Relaxed surfaces of NiPd2Au2 (I4/mmm)

Miller indices refer to the conventional cell with roughly a = 2.8 Å, c = 19.0 Å. A slab's termination, or an adsorbate's site, needn't be the most stable one. Unless it was free, the lattice is the bulk crystal's, which may come from another functional.

A (001) slab (4 Au, 2 Ni and 4 Pd atoms), relaxed in RPBE:
10
Lattice="2.8893 0 0 0 2.8893 0 0 0 31.2617" pbc="T T F"
Au 0 0 7.155
Pd 1.445 1.445 9.209
Ni 0 0 10.842
Pd 1.445 1.445 12.469
Au 0 0 14.537
Au 1.445 1.445 16.725
Pd 0 0 18.792
Ni 1.445 1.445 20.42
Pd 0 0 22.053
Au 1.445 1.445 24.106

A (001) slab with O added as an adsorbate (20 Au, 10 Ni, 1 O and 20 Pd atoms, net moment 0.2 μB), relaxed in RPBE with the first 25 atoms held:
51
Lattice="2.8893 5.7785 0 -5.7785 2.8893 0 0 0 31.2617" pbc="T T F"
Au 0 0 5.905
Au -2.889 2.889 5.905
Au 0 2.889 5.905
Au -2.889 5.779 5.905
Au 0 5.779 5.905
Pd -1.445 1.445 7.959
Pd -4.334 4.334 7.959
Pd -1.445 4.334 7.959
Pd 1.445 4.334 7.959
Pd -1.445 7.223 7.959
Ni 0 0 9.592
Ni -2.889 2.889 9.592
Ni 0 2.889 9.592
Ni -2.889 5.779 9.592
Ni 0 5.779 9.592
Pd -1.445 1.445 11.219
Pd -4.334 4.334 11.219
Pd -1.445 4.334 11.219
Pd 1.445 4.334 11.219
Pd -1.445 7.223 11.219
Au 0 0 13.287
Au -2.889 2.889 13.287
Au 0 2.889 13.287
Au -2.889 5.779 13.287
Au 0 5.779 13.287
Au -1.446 1.446 15.486
Au -4.333 4.333 15.486
Au -1.445 4.334 15.486
Au 1.443 4.335 15.486
Au -1.444 7.222 15.486
Pd 0 0 17.548
Pd -0.003 2.896 17.548
Pd -2.886 5.772 17.548
Pd -2.892 2.884 17.568
Pd 0.003 5.784 17.568
Ni -1.427 1.446 19.197
Ni -4.345 4.341 19.183
Ni -1.445 4.334 19.197
Ni 1.455 4.327 19.183
Ni -1.462 7.222 19.197
Pd 0 0 20.839
Pd -2.915 2.9 20.812
Pd 0.016 2.893 20.824
Pd -2.905 5.775 20.824
Pd 0.026 5.768 20.812
Au -1.466 1.467 22.828
Au -1.445 4.334 22.825
Au -1.424 7.201 22.828
Au -4.346 4.204 22.998
Au 1.457 4.464 22.998
O 1.445 2.889 24.293

A (001) slab with O added as an adsorbate (20 Au, 10 Ni, 1 O and 20 Pd atoms, net moment 0.1 μB), relaxed in RPBE with the first 25 atoms held:
51
Lattice="2.8893 5.7785 0 -5.7785 2.8893 0 0 0 31.2617" pbc="T T F"
Au 0 0 5.905
Au -2.889 2.889 5.905
Au 0 2.889 5.905
Au -2.889 5.779 5.905
Au 0 5.779 5.905
Pd -1.445 1.445 7.959
Pd -4.334 4.334 7.959
Pd -1.445 4.334 7.959
Pd 1.445 4.334 7.959
Pd -1.445 7.223 7.959
Ni 0 0 9.592
Ni -2.889 2.889 9.592
Ni 0 2.889 9.592
Ni -2.889 5.779 9.592
Ni 0 5.779 9.592
Pd -1.445 1.445 11.219
Pd -4.334 4.334 11.219
Pd -1.445 4.334 11.219
Pd 1.445 4.334 11.219
Pd -1.445 7.223 11.219
Au 0 0 13.287
Au -2.889 2.889 13.287
Au 0 2.889 13.287
Au -2.889 5.779 13.287
Au 0 5.779 13.287
Au -1.446 1.444 15.483
Au -4.335 4.335 15.483
Au -1.445 4.334 15.477
Au 1.446 4.333 15.483
Au -1.444 7.224 15.483
Pd 0 0 17.546
Pd -2.886 2.891 17.549
Pd -0.002 2.893 17.549
Pd -2.887 5.775 17.549
Pd -0.004 5.777 17.549
Ni -1.449 1.452 19.178
Ni -4.327 4.338 19.178
Ni -1.445 4.334 19.193
Ni 1.437 4.33 19.178
Ni -1.44 7.216 19.178
Pd 0 0 20.742
Pd -2.875 2.872 20.828
Pd 0.017 2.904 20.828
Pd -2.906 5.764 20.828
Pd -0.015 5.795 20.828
Au -1.445 4.334 22.845
Au -1.465 1.472 22.88
Au 1.417 4.314 22.88
Au -4.307 4.354 22.88
Au -1.425 7.196 22.88
O 0 0 23.935

A (001) slab with O2H added as an adsorbate (20 Au, 1 H, 10 Ni, 2 O and 20 Pd atoms), relaxed in RPBE with the first 25 atoms held:
53
Lattice="2.8893 5.7785 0 -5.7785 2.8893 0 0 0 31.2617" pbc="T T F"
Au 0 0 5.905
Au -2.889 2.889 5.905
Au 0 2.889 5.905
Au -2.889 5.779 5.905
Au 0 5.779 5.905
Pd -1.445 1.445 7.959
Pd -4.334 4.334 7.959
Pd -1.445 4.334 7.959
Pd 1.445 4.334 7.959
Pd -1.445 7.223 7.959
Ni 0 0 9.592
Ni -2.889 2.889 9.592
Ni 0 2.889 9.592
Ni -2.889 5.779 9.592
Ni 0 5.779 9.592
Pd -1.445 1.445 11.219
Pd -4.334 4.334 11.219
Pd -1.445 4.334 11.219
Pd 1.445 4.334 11.219
Pd -1.445 7.223 11.219
Au 0 0 13.287
Au -2.889 2.889 13.287
Au 0 2.889 13.287
Au -2.889 5.779 13.287
Au 0 5.779 13.287
Au -1.444 1.436 15.481
Au -4.334 4.327 15.482
Au -1.444 4.327 15.483
Au 1.445 4.329 15.481
Au -1.445 7.216 15.483
Pd -2.892 2.875 17.543
Pd 0 2.879 17.544
Pd -2.887 5.773 17.542
Pd 0.003 5.766 17.557
Pd 2.886 5.773 17.558
Ni -1.447 1.443 19.187
Ni -4.33 4.334 19.176
Ni -1.448 4.316 19.174
Ni 1.447 4.314 19.185
Ni -1.445 7.216 19.184
Pd -5.764 2.902 20.804
Pd -2.89 2.897 20.808
Pd 0 2.877 20.825
Pd -0.009 5.749 20.797
Pd -2.888 5.752 20.802
Au -1.483 1.413 22.827
Au 1.481 4.339 22.827
Au -1.446 7.206 22.817
Au -4.422 4.326 22.919
Au -1.353 4.301 22.907
O -2.924 4.54 24.652
O -2.888 3.417 25.592
H -3.596 3.689 26.208

A (001) slab with O2H added as an adsorbate (20 Au, 1 H, 10 Ni, 2 O and 20 Pd atoms, net moment 0.2 μB), relaxed in RPBE with the first 25 atoms held:
53
Lattice="2.8893 5.7785 0 -5.7785 2.8893 0 0 0 31.2617" pbc="T T F"
Au 0 0 5.905
Au -2.889 2.889 5.905
Au 0 2.889 5.905
Au -2.889 5.779 5.905
Au 0 5.779 5.905
Pd -1.445 1.445 7.959
Pd -4.334 4.334 7.959
Pd -1.445 4.334 7.959
Pd 1.445 4.334 7.959
Pd -1.445 7.223 7.959
Ni 0 0 9.592
Ni -2.889 2.889 9.592
Ni 0 2.889 9.592
Ni -2.889 5.779 9.592
Ni 0 5.779 9.592
Pd -1.445 1.445 11.219
Pd -4.334 4.334 11.219
Pd -1.445 4.334 11.219
Pd 1.445 4.334 11.219
Pd -1.445 7.223 11.219
Au 0 0 13.287
Au -2.889 2.889 13.287
Au 0 2.889 13.287
Au -2.889 5.779 13.287
Au 0 5.779 13.287
Au -1.446 1.443 15.481
Au -4.334 4.332 15.48
Au -1.445 4.333 15.482
Au 1.443 4.334 15.481
Au -1.444 7.221 15.481
Pd -2.891 2.883 17.545
Pd 0 2.891 17.545
Pd -2.888 5.776 17.543
Pd 2.885 5.778 17.544
Pd -0.001 5.776 17.56
Ni -1.438 1.45 19.181
Ni -4.334 4.332 19.168
Ni -1.45 4.323 19.181
Ni 1.453 4.328 19.182
Ni -1.457 7.224 19.182
Pd -5.761 2.909 20.815
Pd -2.905 2.901 20.805
Pd 0.022 2.869 20.816
Pd -2.908 5.758 20.811
Pd -0.002 5.775 20.785
Au -1.481 1.455 22.833
Au -1.421 4.322 22.83
Au 1.45 4.366 22.832
Au -1.458 7.193 22.826
Au -4.363 4.336 22.984
O -3.996 4.169 25.115
O -4.333 5.35 25.842
H 0.547 2.247 26.172
